Relaxed point defects in MgAl2SiN4 (Pmn21)

Each is one defect in a periodic cell, named by the atoms that it adds and removes. Nearby atoms may have rearranged, and its site needn't be the most stable one. Unless it was free, the lattice is the bulk crystal's, which may come from another functional.

N in place of one Al atom (Al15Mg8N33Si8, charge -6), loosely relaxed in r2SCAN+rVV10:
64
Lattice="6.3182 5.3239 -4.9755 6.3182 -5.3239 -4.9755 -6.3182 5.3239 -4.9755" pbc="T T T"
Si 6.238 4.286 -12.453
Mg 3.202 4.506 -12.389
N 7.658 3.456 -11.87
N 4.855 3.429 -11.838
N 3.095 6.464 -11.702
N 1.616 1.825 -10.067
Mg 6.336 0.894 -10.006
Si 9.478 0.993 -9.982
Al 4.74 3.525 -9.975
Al 1.567 3.597 -9.992
Al 7.944 3.869 -10.009
Si 3.174 6.276 -9.967
Al 1.571 8.835 -9.957
Si 3.074 0.979 -9.654
N 3.171 4.564 -9.548
Mg 0.065 0.856 -9.421
N 4.655 1.795 -9.367
N 8.071 1.84 -9.395
N 1.75 7.051 -9.347
N 6.251 4.239 -9.186
N 0.032 4.259 -9.192
N -0.027 9.45 -9.229
N 2.529 1.179 -7.908
Si 6.3 -0.875 -7.477
Mg 3.002 -0.764 -7.453
Al -1.624 1.775 -7.459
Al 4.805 1.829 -7.504
Al 7.868 1.815 -7.524
Si 6.275 4.424 -7.464
Al -1.655 7.01 -7.517
Al 1.557 7.047 -7.47
Si 0.049 4.36 -7.43
Mg 3.125 4.381 -7.424
Mg -3.13 4.435 -7.289
N -0.35 0.582 -7.132
N -0.031 6.101 -7.109
N 6.351 0.828 -7.037
N 4.912 -1.76 -6.854
N 7.725 -1.584 -6.883
N 7.673 3.547 -6.854
N -1.35 3.498 -6.821
N 4.892 3.573 -6.84
N 3.175 6.403 -6.761
N 3.462 1.028 -6.675
N 1.418 3.799 -6.679
N -3.05 6.283 -6.661
Mg 0.231 0.858 -5.132
Al 4.77 -1.767 -4.951
Si 2.822 0.776 -5.043
Al -1.573 3.532 -4.961
Al 4.668 3.489 -4.973
Mg 6.23 0.876 -4.911
Al 1.588 3.583 -4.888
N -3.167 4.428 -4.609
N 3.19 4.63 -4.509
N 4.553 -3.524 -4.374
N -1.722 1.748 -4.381
N 4.468 1.745 -4.39
N 3.314 -0.862 -4.342
N -0.053 4.326 -4.228
N 1.753 1.93 -4.101
Al -1.529 1.762 -2.484
Al 1.607 1.775 -2.108
N -0.061 0.743 -2.014

N in place of one Al atom (Al15Mg8N33Si8, charge +3, atomic moments summing to 0.7 μB), loosely relaxed in r2SCAN+rVV10:
64
Lattice="6.3182 5.3239 -4.9755 6.3182 -5.3239 -4.9755 -6.3182 5.3239 -4.9755" pbc="T T T"
Si 6.281 4.265 -12.47
Mg 3.151 4.448 -12.398
N 4.883 3.472 -11.834
N 7.691 3.518 -11.833
N 3.122 6.38 -11.702
Si 9.458 0.962 -9.971
Al 7.866 3.549 -9.959
Al 4.74 3.565 -9.953
Al 1.598 3.66 -9.954
Si 3.148 6.284 -9.959
Al 1.59 8.863 -9.958
Mg 6.361 0.836 -9.926
Si 3.268 0.89 -9.894
Mg -0.016 6.194 -9.913
Mg -0.045 0.865 -9.836
N 3.167 4.565 -9.507
N 1.737 7.094 -9.351
N 4.61 1.779 -9.337
N 8.069 1.789 -9.34
N -0.017 4.218 -9.264
N 6.308 4.257 -9.202
N 0.009 9.571 -9.227
N 1.907 1.913 -8.92
N 2.075 2.13 -7.574
Si -0.055 4.319 -7.564
Si 6.31 -0.958 -7.489
Al -1.666 1.773 -7.483
Al 4.862 1.824 -7.504
Al 7.882 1.771 -7.464
Si 6.338 4.389 -7.459
Al -1.596 7.039 -7.452
Al 1.579 7.078 -7.482
Mg 3.096 -0.862 -7.399
Mg -3.173 4.46 -7.431
Mg 3.275 4.536 -7.425
N 0.033 5.988 -7.062
N -0.3 0.585 -6.956
N 6.303 0.746 -7.04
N 1.524 3.233 -6.963
N 4.887 -1.75 -6.901
N 2.956 1.316 -6.881
N 7.736 3.548 -6.86
N 7.704 -1.8 -6.824
N -1.378 3.514 -6.847
N 4.934 3.54 -6.843
N 3.151 6.413 -6.733
N -3.212 6.407 -6.636
Al 4.705 -1.765 -5.039
Al 4.734 3.568 -4.975
Mg -0.027 0.86 -4.915
Si 3.085 1.007 -4.947
Al -1.579 3.533 -4.946
Al 1.615 3.515 -4.912
N 3.137 -0.706 -4.682
N 3.146 4.557 -4.588
N -3.159 4.552 -4.51
N 4.537 -3.515 -4.376
N -1.768 1.772 -4.359
N 4.52 1.774 -4.393
N 1.708 1.771 -4.327
N 0.029 4.228 -4.273
Al -1.58 1.782 -2.482
Al 1.533 1.759 -2.446
N -0.009 0.769 -1.999

N in place of one Al atom (Al15Mg8N33Si8, charge -1, atomic moments summing to 0.7 μB), loosely relaxed in r2SCAN+rVV10:
64
Lattice="6.3182 5.3239 -4.9755 6.3182 -5.3239 -4.9755 -6.3182 5.3239 -4.9755" pbc="T T T"
Si 6.381 4.421 -12.425
Mg 3.187 4.467 -12.44
N 7.753 3.543 -11.834
N 4.97 3.605 -11.81
N 3.175 6.393 -11.709
Si 9.469 0.922 -9.991
Si 3.203 0.959 -10.023
Al 1.586 3.575 -9.997
Si 3.164 6.273 -9.956
Mg 6.335 0.844 -9.869
Mg 0.028 0.929 -9.878
Al 4.733 3.564 -9.926
Al 7.931 3.559 -9.948
Al 1.604 8.92 -9.933
N 1.767 1.796 -9.849
N 3.147 4.567 -9.492
N 8.092 1.775 -9.354
N 1.756 7.122 -9.358
N 4.583 1.787 -9.344
N 6.337 4.222 -9.21
N -0.011 4.258 -9.234
N 0.016 9.646 -9.187
Si 6.326 -0.947 -7.502
Al -1.581 1.822 -7.464
Al 4.746 1.76 -7.453
Al 7.909 1.771 -7.466
N 0.595 2.026 -7.528
Si -0.088 4.346 -7.497
Si 6.322 4.375 -7.466
Al -1.473 7.106 -7.46
Al 1.609 7.081 -7.477
Mg 3.155 -0.742 -7.395
Mg 3.086 4.28 -7.374
N 6.352 0.767 -7.089
N 0.086 6.033 -7.012
N 4.924 -1.792 -6.871
N 7.751 -1.693 -6.906
N 4.937 3.546 -6.851
N 0.02 0.853 -6.824
N 1.167 3.207 -6.83
N 7.724 3.546 -6.839
N -1.495 3.58 -6.849
N -2.983 6.345 -6.792
N 3.159 6.333 -6.758
N 3.307 1.076 -6.643
Al 4.725 -1.78 -4.996
Mg 6.324 0.864 -4.982
Si 3.217 0.96 -4.972
Al -1.619 3.558 -4.967
Al 4.761 3.555 -4.978
Al 1.564 3.409 -4.911
Mg 0.068 0.883 -4.727
N 3.125 4.518 -4.63
N 3.179 -0.786 -4.545
N -3.15 4.585 -4.536
N 4.548 -3.576 -4.37
N -1.763 1.781 -4.36
N 4.643 1.813 -4.326
N -0.009 4.215 -4.272
N 1.836 1.735 -4.21
Mg 3.13 -0.847 -2.481
Al -1.574 1.749 -2.484
Al 1.651 1.771 -2.253
N -0.008 0.754 -2.087

N in place of one Al atom (Al15Mg8N33Si8, charge -3, atomic moments summing to 0.7 μB), loosely relaxed in r2SCAN+rVV10:
64
Lattice="6.3182 5.3239 -4.9755 6.3182 -5.3239 -4.9755 -6.3182 5.3239 -4.9755" pbc="T T T"
Si 6.291 4.234 -12.4
Mg 3.225 4.52 -12.378
N 4.887 3.432 -11.799
N 7.739 3.491 -11.823
N 3.174 6.477 -11.709
Si 3.203 0.94 -10.067
Si 9.49 0.948 -9.966
N 1.795 1.832 -10.026
Al 1.596 3.605 -9.985
Si 3.196 6.308 -9.971
Mg 6.329 0.85 -9.949
Al 4.73 3.531 -9.933
Al 7.922 3.552 -9.946
Mg 0.001 6.195 -9.913
Al 1.597 8.894 -9.932
Mg 0.083 0.92 -9.731
N 3.192 4.597 -9.539
N 4.567 1.763 -9.336
N 8.072 1.771 -9.348
N 1.776 7.109 -9.349
N 6.328 4.218 -9.203
N 0.009 4.262 -9.215
N 0.004 9.542 -9.173
N 0.345 1.386 -7.744
Si 6.33 -0.9 -7.492
Al -1.486 1.834 -7.465
Al 7.892 1.779 -7.463
Mg -3.138 4.393 -7.459
Si 6.322 4.388 -7.458
Al -1.535 7.036 -7.511
Al 1.606 7.052 -7.466
Mg 3.111 -0.757 -7.407
Al 4.715 1.763 -7.441
Si 0.065 4.361 -7.441
Mg 3.161 4.422 -7.412
N 0.024 6.118 -7.078
N 6.337 0.805 -7.048
N 4.933 -1.75 -6.858
N 7.759 -1.63 -6.908
N -0.27 0.495 -6.781
N -1.388 3.584 -6.82
N 4.932 3.555 -6.849
N 7.722 3.552 -6.837
N -3.005 6.249 -6.837
N 3.287 1.04 -6.66
N 1.453 3.773 -6.749
N 3.192 6.399 -6.733
Al 4.74 -1.746 -4.984
Si 3.168 0.977 -4.994
Al 1.612 3.54 -4.966
Al -1.581 3.579 -4.96
Al 4.737 3.558 -4.972
Mg 0.06 0.896 -4.782
N 3.155 -0.779 -4.545
N -3.164 4.572 -4.543
N 3.208 4.585 -4.511
N 4.533 -3.513 -4.384
N 4.601 1.801 -4.37
N -1.748 1.815 -4.33
N 1.806 1.803 -4.244
N -0.009 4.269 -4.242
Al -1.548 1.791 -2.451
Al 1.65 1.794 -2.197
N -0.013 0.756 -2.069

N in place of one Al atom (Al15Mg8N33Si8, charge -5, atomic moments summing to 0.4 μB), loosely relaxed in r2SCAN+rVV10:
64
Lattice="6.3182 5.3239 -4.9755 6.3182 -5.3239 -4.9755 -6.3182 5.3239 -4.9755" pbc="T T T"
Si 6.248 4.304 -12.435
Mg 3.201 4.503 -12.382
N 4.865 3.442 -11.832
N 7.676 3.482 -11.842
N 3.09 6.457 -11.7
N 1.623 1.822 -10.066
Mg 6.327 0.868 -10.001
Si 9.484 0.979 -9.98
Al 4.734 3.528 -9.971
Al 1.559 3.596 -9.998
Al 7.916 3.712 -9.973
Si 3.171 6.279 -9.966
Al 1.576 8.848 -9.964
Mg -0.061 6.204 -9.89
Si 3.078 0.976 -9.657
N 3.165 4.566 -9.549
Mg 0.083 0.883 -9.363
N 4.655 1.794 -9.363
N 8.067 1.822 -9.384
N 1.753 7.067 -9.344
N 6.272 4.246 -9.204
N 0.009 4.267 -9.206
N -0.014 9.468 -9.214
N 2.511 1.169 -7.902
Si 6.297 -0.891 -7.484
Mg 3.032 -0.784 -7.471
Al 4.78 1.815 -7.498
Al 7.857 1.797 -7.505
Si 6.278 4.421 -7.468
Al -1.634 7.025 -7.486
Al 1.563 7.06 -7.467
Al -1.63 1.78 -7.447
Si 0.044 4.366 -7.44
Mg 3.121 4.387 -7.427
Mg -3.146 4.443 -7.314
N -0.333 0.602 -7.104
N -0.022 6.112 -7.109
N 6.335 0.812 -7.038
N 4.903 -1.762 -6.859
N 7.727 -1.607 -6.903
N 7.673 3.542 -6.863
N -1.368 3.516 -6.843
N 4.893 3.566 -6.845
N 3.174 6.405 -6.754
N 3.43 1.011 -6.654
N 1.412 3.792 -6.699
N -3.05 6.288 -6.68
Mg 0.176 0.864 -5.098
Al 4.744 -1.755 -4.964
Si 2.984 0.886 -4.976
Al -1.581 3.535 -4.978
Al 4.692 3.521 -4.973
Al 1.586 3.571 -4.912
N -3.164 4.438 -4.615
N 3.19 4.616 -4.51
N 4.54 -3.512 -4.363
N 3.23 -0.819 -4.415
N -1.722 1.751 -4.387
N 4.495 1.76 -4.378
N 1.756 1.875 -4.165
N -0.049 4.301 -4.236
Al -1.534 1.763 -2.487
Al 1.601 1.762 -2.099
N -0.06 0.743 -2.04

N in place of one Si atom (Al16Mg8N33Si7, charge +1), loosely relaxed in r2SCAN+rVV10:
64
Lattice="6.3182 5.3239 -4.9755 6.3182 -5.3239 -4.9755 -6.3182 5.3239 -4.9755" pbc="T T T"
Si 6.308 4.332 -12.464
Mg 3.159 4.466 -12.375
N 4.92 3.476 -11.844
N 7.697 3.477 -11.842
N 3.198 6.464 -11.717
Si 3.147 0.949 -9.97
Si 9.468 0.948 -9.969
Al 4.73 3.539 -9.956
Al 7.885 3.538 -9.954
Si 3.176 6.299 -9.97
Al 1.582 8.871 -9.957
Mg -0.01 0.846 -9.935
Mg 6.308 0.846 -9.901
Al 1.605 3.562 -9.875
Mg -0.01 6.182 -9.863
N 3.175 4.582 -9.536
N 1.754 7.09 -9.355
N 1.74 1.772 -9.344
N 4.553 1.767 -9.347
N 8.062 1.766 -9.346
N 6.307 4.236 -9.231
N -0.011 9.558 -9.232
N -0.013 4.234 -8.999
Al -1.519 1.764 -7.491
Al 1.502 1.767 -7.488
Al 4.733 1.779 -7.459
Al 7.884 1.781 -7.458
N -0.016 4.323 -7.486
Si 6.31 4.379 -7.487
Al -1.609 7.026 -7.488
Al 1.59 7.027 -7.488
Mg 3.141 -0.859 -7.401
Si 6.31 -0.925 -7.432
Mg -3.163 4.478 -7.424
Mg 3.144 4.477 -7.422
N -0.009 5.865 -7.078
N -0.008 0.724 -7.031
N 6.309 0.777 -7.003
N -1.226 3.645 -6.948
N 1.212 3.639 -6.939
N 4.902 3.553 -6.865
N 7.717 3.555 -6.863
N 4.919 -1.75 -6.787
N 7.7 -1.75 -6.784
N 3.102 1.138 -6.742
N -3.19 6.401 -6.739
N 3.171 6.401 -6.738
Si 3.123 0.975 -4.994
Al 4.716 3.547 -4.984
Al -1.55 3.596 -4.978
Al 1.532 3.593 -4.976
Al 4.691 -1.763 -4.903
Mg -0.009 0.854 -4.906
N 3.122 -0.742 -4.562
N -3.15 4.554 -4.583
N 3.131 4.554 -4.58
N 4.557 -3.552 -4.37
N -1.749 1.826 -4.38
N 1.73 1.824 -4.376
N 4.545 1.766 -4.38
N -0.01 4.267 -4.201
Al -1.569 1.798 -2.479
Al 1.549 1.799 -2.477
N -0.01 0.771 -2.086

N in place of one Si atom (Al16Mg8N33Si7, charge +3), loosely relaxed in r2SCAN+rVV10:
64
Lattice="6.3182 5.3239 -4.9755 6.3182 -5.3239 -4.9755 -6.3182 5.3239 -4.9755" pbc="T T T"
Si 6.275 4.321 -12.466
Mg 3.145 4.499 -12.337
N 7.676 3.482 -11.852
N 4.893 3.501 -11.814
N 3.174 6.485 -11.726
Si 3.145 0.949 -9.963
Si 9.448 0.938 -9.964
Al 7.857 3.533 -9.974
Si 3.166 6.316 -9.985
Al 1.589 8.892 -9.962
Mg 6.296 0.831 -9.863
Al 1.617 3.582 -9.882
Al 4.728 3.563 -9.937
N 3.156 4.601 -9.525
N 1.676 1.76 -9.422
N 8.044 1.772 -9.368
N 1.743 7.105 -9.376
N 4.525 1.787 -9.33
N 6.31 4.249 -9.227
N 0.002 9.562 -9.221
N -0.1 4.324 -8.982
N -0.415 4.595 -7.667
Al 1.386 1.61 -7.628
Si 6.324 -0.933 -7.483
Al -1.57 1.747 -7.53
Al 7.875 1.797 -7.483
Al 4.758 1.85 -7.47
Si 6.332 4.396 -7.485
Al -1.688 7.122 -7.473
Al 1.605 7.056 -7.532
Mg 3.116 -0.879 -7.39
Mg 3.255 4.437 -7.426
N 6.281 0.775 -7.063
N -0.1 5.817 -7.125
N -0.079 0.71 -7.029
N -1.185 3.706 -6.982
N 4.905 -1.744 -6.866
N 7.741 3.569 -6.869
N 7.683 -1.734 -6.758
N 4.977 3.563 -6.831
N 2.17 2.882 -6.655
N -3.18 6.374 -6.716
N 3.134 6.366 -6.747
N 3.017 1.424 -6.632
Mg 6.238 -4.513 -5.005
Al 4.665 -1.784 -5.01
Mg 6.31 0.934 -4.984
Al 4.733 3.572 -4.97
Mg 0.004 0.874 -4.886
Si 3.112 0.995 -4.879
Al 1.707 3.462 -4.876
Al -1.544 3.619 -4.928
N 3.139 -0.739 -4.641
N -3.145 4.576 -4.531
N 3.183 4.584 -4.49
N 4.539 -3.52 -4.398
N -1.754 1.84 -4.411
N 4.561 1.776 -4.351
N 0.076 4.22 -4.27
N 1.741 1.74 -4.202
Mg 3.082 -0.822 -2.508
Al -1.591 1.779 -2.509
Al 1.521 1.784 -2.37
N -0.046 0.774 -2.075

N in place of one Si atom (Al16Mg8N33Si7, charge -1), loosely relaxed in r2SCAN+rVV10:
64
Lattice="6.3182 5.3239 -4.9755 6.3182 -5.3239 -4.9755 -6.3182 5.3239 -4.9755" pbc="T T T"
Si 6.319 4.365 -12.457
N 4.854 3.673 -11.824
N 7.784 3.672 -11.825
N 3.151 6.416 -11.709
Mg 6.318 0.874 -10.101
Si 3.199 0.945 -9.989
Si 9.437 0.942 -9.988
Si 3.161 6.284 -9.959
Al 1.595 8.875 -9.978
Mg -0.001 0.849 -9.91
Al 1.596 3.508 -9.898
Al 4.718 3.572 -9.943
Al 7.917 3.572 -9.943
N 3.137 4.571 -9.5
N 1.781 1.715 -9.36
Mg 0 6.113 -9.37
N 4.58 1.782 -9.339
N 8.056 1.781 -9.339
N 1.804 7.141 -9.341
N 6.317 4.257 -9.231
N 0 9.549 -9.234
N 0.002 4.009 -9.01
Al -1.565 1.684 -7.499
Al 1.565 1.682 -7.499
N -0.002 4.006 -7.498
Si 6.318 4.385 -7.49
Al -1.593 7.213 -7.451
Al 1.592 7.212 -7.451
Si 6.317 -0.92 -7.442
Mg 3.216 -0.836 -7.447
Mg 9.421 -0.835 -7.446
Al 4.778 1.768 -7.44
Al 7.858 1.768 -7.44
Mg -3.055 4.476 -7.395
Mg 3.053 4.475 -7.394
N -0.001 0.737 -7.075
N -0.001 6.51 -7.119
N 6.318 0.756 -6.953
N -1.255 3.426 -6.925
N 1.252 3.424 -6.929
N 4.899 3.569 -6.881
N 7.737 3.57 -6.881
N 4.931 -1.78 -6.812
N 7.704 -1.78 -6.816
N 3.168 1.09 -6.733
N -3.158 6.432 -6.748
N 3.157 6.432 -6.747
Mg 0 0.85 -4.971
Si 3.157 0.959 -4.984
Al -1.521 3.541 -5.021
Al 1.519 3.541 -5.025
Al 4.722 3.551 -5.002
Al 4.724 -1.816 -4.918
N -3.109 4.543 -4.624
N 3.106 4.54 -4.622
N 3.18 -0.754 -4.526
N 4.535 -3.61 -4.384
N -1.731 1.778 -4.376
N 1.731 1.779 -4.378
N 4.513 1.817 -4.365
N 0 4.283 -4.234
Al -1.563 1.773 -2.486
Al 1.562 1.773 -2.487
N 0 0.765 -2.065

N in place of one Si atom (Al16Mg8N33Si7, charge -3), loosely relaxed in r2SCAN+rVV10:
64
Lattice="6.3182 5.3239 -4.9755 6.3182 -5.3239 -4.9755 -6.3182 5.3239 -4.9755" pbc="T T T"
Si 6.32 4.368 -12.466
Mg 3.109 4.452 -12.369
N 7.756 3.624 -11.859
N 4.878 3.623 -11.827
N 3.145 6.374 -11.705
Mg 6.344 0.817 -10.083
Si 3.191 0.94 -9.957
Si 9.465 0.938 -9.955
Al 7.853 3.549 -9.985
Si 3.175 6.28 -9.963
Al 1.623 8.884 -9.97
Mg 0.003 0.883 -9.877
Al 4.721 3.558 -9.947
Al 1.567 3.537 -9.792
N 3.171 4.575 -9.5
Mg -0.004 6.112 -9.384
N 1.786 1.728 -9.33
N 4.593 1.775 -9.335
N 8.059 1.779 -9.339
N 1.816 7.139 -9.337
N -0.055 4.113 -9.193
N 6.297 4.262 -9.223
N 0.01 9.555 -9.242
N -1.161 4.224 -8.14
Al -1.566 1.702 -7.477
Si 6.334 4.382 -7.476
Mg -3.071 4.488 -7.52
Mg 3.191 -0.853 -7.418
Si 6.317 -0.934 -7.411
Al 1.608 1.798 -7.436
Al 4.782 1.759 -7.429
Al 7.873 1.76 -7.438
Mg 3.125 4.472 -7.386
Al -1.566 7.127 -7.441
Al 1.603 7.164 -7.442
N 0.019 0.739 -7.066
N 0.036 6.438 -7.082
N 6.332 0.762 -6.961
N -1.359 3.413 -6.884
N 4.944 3.557 -6.855
N 7.758 3.57 -6.88
N 4.904 -1.787 -6.834
N 7.701 -1.785 -6.754
N 1.603 3.443 -6.8
N 3.206 1.04 -6.748
N -3.154 6.41 -6.718
N 3.185 6.428 -6.725
Mg 0.028 0.875 -4.965
Si 3.128 0.958 -5.009
Al 1.596 3.546 -5.033
Al -1.495 3.579 -5.04
Al 4.717 3.55 -4.978
Al 4.642 -1.772 -4.902
N 3.015 -0.74 -4.65
N -3.108 4.553 -4.568
N 3.164 4.575 -4.511
N 4.543 -3.595 -4.369
N -1.721 1.788 -4.391
N 4.507 1.801 -4.361
N 1.744 1.783 -4.319
N 0.036 4.262 -4.195
Al -1.556 1.787 -2.49
Al 1.575 1.784 -2.448
N 0.005 0.764 -2.049

N in place of one Si atom (Al16Mg8N33Si7, charge -5), loosely relaxed in r2SCAN+rVV10:
64
Lattice="6.3182 5.3239 -4.9755 6.3182 -5.3239 -4.9755 -6.3182 5.3239 -4.9755" pbc="T T T"
Si 6.306 4.395 -12.448
Mg 3.187 4.451 -12.442
N 7.756 3.636 -11.885
N 4.898 3.767 -11.805
N 3.118 6.352 -11.684
Si 3.156 0.942 -9.955
Al 4.735 3.544 -10.018
Al 7.853 3.535 -10.025
Al 1.654 3.567 -10.008
Mg 0.063 6.303 -9.966
Mg 0.002 0.897 -9.891
Si 9.526 0.982 -9.945
Si 3.171 6.259 -9.947
Al 1.63 8.912 -9.899
Mg 6.345 0.841 -9.768
N 3.189 4.57 -9.476
N 1.752 1.793 -9.361
N 4.518 1.813 -9.326
N 8.151 1.829 -9.3
N 1.808 7.142 -9.305
N 6.305 4.221 -9.193
N 0.004 9.578 -9.236
N -1.33 4.346 -7.897
Al -1.427 6.223 -7.552
Al 1.597 1.847 -7.455
Al 4.736 1.809 -7.472
Al 7.906 1.781 -7.454
Al -1.562 1.745 -7.4
Si 6.295 4.366 -7.447
Mg 3.083 4.475 -7.362
Al 1.565 7.138 -7.399
Mg 3.2 -0.849 -7.336
Si 6.349 -0.982 -7.107
N 0.053 0.792 -7.067
N 6.325 0.87 -7.132
N 7.891 -1.874 -6.944
N 4.841 -1.844 -6.875
N 3.199 1.074 -6.763
N 1.541 3.47 -6.783
N 7.681 3.534 -6.803
N 4.902 3.565 -6.808
N -1.627 3.433 -6.721
N -3.169 6.277 -6.712
N 3.195 6.427 -6.711
N 0.091 6.498 -6.716
N 6.408 -0.923 -5.184
Mg 0.023 0.853 -4.967
Si 3.133 0.938 -5.036
Al 1.534 3.577 -4.998
Al 4.713 3.516 -4.901
Al -1.539 3.601 -4.895
Al 4.794 -1.635 -4.706
N 3.007 -0.746 -4.679
N -3.163 4.594 -4.451
N 3.189 4.598 -4.54
N 4.565 1.695 -4.358
N -1.731 1.75 -4.382
N 1.759 1.757 -4.378
N 4.597 -3.531 -4.309
N 0.02 4.234 -4.088
Mg 3.046 -0.958 -2.537
Al 1.648 1.729 -2.518
Al -1.56 1.78 -2.493
N 0.017 0.753 -2.065

N in place of one Si atom (Al16Mg8N33Si7, charge -7), loosely relaxed in r2SCAN+rVV10:
64
Lattice="6.3182 5.3239 -4.9755 6.3182 -5.3239 -4.9755 -6.3182 5.3239 -4.9755" pbc="T T T"
Si 6.302 4.416 -12.456
N 7.747 3.673 -11.86
N 4.908 3.843 -11.751
N 3.075 6.315 -11.712
Si 3.317 0.849 -9.988
Si 9.526 0.994 -9.969
Al 1.676 3.56 -10.02
Al 4.718 3.626 -9.969
Al 7.851 3.576 -10.021
Si 3.148 6.298 -9.965
Mg 0.051 0.908 -9.917
Al 1.577 8.89 -9.92
Mg 6.282 0.806 -9.704
N 3.17 4.624 -9.464
N 1.804 1.789 -9.402
N 8.146 1.853 -9.333
N 4.498 1.957 -9.253
N 1.79 7.15 -9.311
N 6.326 4.299 -9.21
N -0.02 9.599 -9.238
Mg -0.033 6.08 -9.043
N -1.314 4.252 -7.936
Mg 9.51 -0.908 -7.492
Al -1.6 1.662 -7.452
Al 7.857 1.76 -7.452
Al 1.617 1.853 -7.522
Si 6.289 4.41 -7.471
Al 4.746 1.83 -7.4
Mg 3.068 4.505 -7.377
Al 1.679 7.238 -7.413
Mg 3.204 -0.838 -7.323
N 6.306 0.831 -7.305
Si 6.371 -0.952 -7.103
N 0.057 0.816 -7.106
N 7.906 -1.877 -6.932
N 0.207 6.464 -6.94
N 4.859 -1.831 -6.834
N 3.165 1.072 -6.807
N -1.755 3.315 -6.797
N 1.539 3.468 -6.797
N 7.652 3.535 -6.834
N 4.893 3.641 -6.845
Al -1.375 5.73 -6.832
N -3.246 6.207 -6.761
N 3.233 6.461 -6.729
N 6.445 -0.858 -5.184
Si 3.177 0.97 -5.071
Mg 0.005 0.936 -5.012
Al 4.729 3.52 -4.96
Al 1.549 3.552 -5.008
Al -1.561 3.821 -5.001
Al 4.819 -1.644 -4.784
N 3.036 -0.739 -4.73
N 4.581 1.758 -4.564
N 3.187 4.613 -4.566
N 4.61 -3.55 -4.351
N 1.771 1.745 -4.406
N -1.753 1.802 -4.419
N -3.279 4.543 -4.374
N 0.065 4.123 -4.062
Mg 3.004 -0.98 -2.661
Al -1.536 1.824 -2.551
Al 1.65 1.736 -2.548
N 0.013 0.789 -2.088

N in place of one Si atom (Al16Mg8N33Si7, charge +2, atomic moments summing to 0.7 μB), loosely relaxed in r2SCAN+rVV10:
64
Lattice="6.3182 5.3239 -4.9755 6.3182 -5.3239 -4.9755 -6.3182 5.3239 -4.9755" pbc="T T T"
Si 6.273 4.318 -12.466
Mg 3.148 4.496 -12.331
N 7.672 3.477 -11.852
N 4.891 3.496 -11.822
N 3.174 6.483 -11.722
Si 3.146 0.947 -9.969
Si 9.451 0.947 -9.961
Al 7.86 3.537 -9.973
Si 3.163 6.316 -9.979
Al 1.593 8.886 -9.961
Mg 6.301 0.829 -9.907
Al 1.582 3.589 -9.864
Al 4.72 3.558 -9.946
Mg -0.022 6.236 -9.929
N 3.155 4.597 -9.528
N 1.681 1.751 -9.422
N 8.043 1.776 -9.362
N 1.74 7.102 -9.368
N 4.529 1.783 -9.33
N 6.305 4.249 -9.229
N 0 9.561 -9.225
N -0.079 4.309 -9.026
Al 1.382 1.615 -7.629
N -0.307 4.554 -7.631
Si 6.321 -0.932 -7.483
Al -1.566 1.791 -7.515
Al 4.761 1.847 -7.469
Al 7.875 1.797 -7.477
Si 6.336 4.397 -7.486
Al 1.565 7.023 -7.512
Al -1.651 7.087 -7.472
Mg 3.115 -0.902 -7.399
Mg 3.248 4.44 -7.43
N 6.282 0.777 -7.052
N -0.097 5.892 -7.127
N -0.082 0.707 -7.033
N -1.243 3.69 -6.974
N 4.904 -1.742 -6.859
N 7.746 3.575 -6.871
N 7.681 -1.734 -6.76
N 4.977 3.567 -6.835
N 2.172 2.883 -6.656
N -3.183 6.381 -6.721
N 3.134 6.37 -6.744
N 3.016 1.425 -6.635
Mg 6.235 -4.507 -4.999
Al 4.685 -1.758 -4.987
Al -1.533 3.611 -4.982
Al 4.728 3.571 -4.971
Mg -0.004 0.874 -4.892
Si 3.105 0.999 -4.881
Al 1.697 3.468 -4.881
N 3.128 -0.732 -4.649
N -3.141 4.573 -4.534
N 3.178 4.588 -4.492
N 4.539 -3.514 -4.394
N -1.756 1.838 -4.402
N 4.544 1.788 -4.36
N 0.071 4.226 -4.268
N 1.728 1.744 -4.208
Mg 3.13 -0.834 -2.496
Al -1.597 1.788 -2.504
Al 1.525 1.786 -2.37
N -0.048 0.775 -2.074

N in place of one Si atom (Al16Mg8N33Si7, charge -2, atomic moments summing to 0.7 μB), loosely relaxed in r2SCAN+rVV10:
64
Lattice="6.3182 5.3239 -4.9755 6.3182 -5.3239 -4.9755 -6.3182 5.3239 -4.9755" pbc="T T T"
Si 6.318 4.364 -12.446
Mg 3.176 4.509 -12.436
N 4.885 3.62 -11.817
N 7.751 3.621 -11.818
N 3.16 6.431 -11.717
Al 1.615 3.549 -10.052
Mg 6.318 0.815 -10.047
Si 3.179 0.965 -9.971
Si 9.457 0.966 -9.97
Si 3.16 6.287 -9.966
Al 1.596 8.89 -9.974
Mg 0 0.899 -9.892
Al 4.72 3.575 -9.936
Al 7.915 3.575 -9.937
N 3.139 4.574 -9.506
Mg 0 6.17 -9.521
N 4.568 1.797 -9.351
N 8.067 1.797 -9.351
N 1.77 1.793 -9.337
N 1.814 7.162 -9.332
N 6.318 4.255 -9.218
N -0.001 9.573 -9.229
Mg 3.142 -0.815 -7.46
Al -1.534 1.759 -7.465
Al 1.534 1.759 -7.466
Al 4.778 1.786 -7.46
Al 7.858 1.785 -7.459
Si 6.318 4.39 -7.477
N -0.001 3.435 -7.392
Mg -3.003 4.452 -7.378
Mg 3.003 4.452 -7.377
Al -1.565 7.151 -7.442
Al 1.565 7.152 -7.443
Si 6.317 -0.914 -7.121
N 0 6.324 -7.14
N 4.788 -1.832 -6.975
N 7.847 -1.831 -6.975
N 0 0.726 -7.049
N 6.318 0.869 -6.998
N 4.885 3.589 -6.878
N 7.752 3.589 -6.878
N 3.158 1.107 -6.742
N -1.244 3.458 -6.685
N 1.242 3.458 -6.687
N -3.144 6.393 -6.731
N 3.144 6.393 -6.73
Al 4.703 -1.775 -5.077
N 6.318 -1.022 -5.082
Mg -0.001 0.847 -4.96
Si 3.158 0.964 -4.991
Al 4.72 3.567 -4.999
Al -1.512 3.566 -4.792
Al 1.51 3.565 -4.793
N -3.149 4.573 -4.587
N 3.147 4.573 -4.588
N 3.177 -0.75 -4.532
N 4.548 -3.531 -4.361
N -1.732 1.732 -4.37
N 1.731 1.731 -4.371
N 4.504 1.839 -4.356
N 0 4.317 -4.075
Al -1.594 1.731 -2.505
Al 1.594 1.732 -2.505
N 0 0.766 -2.046
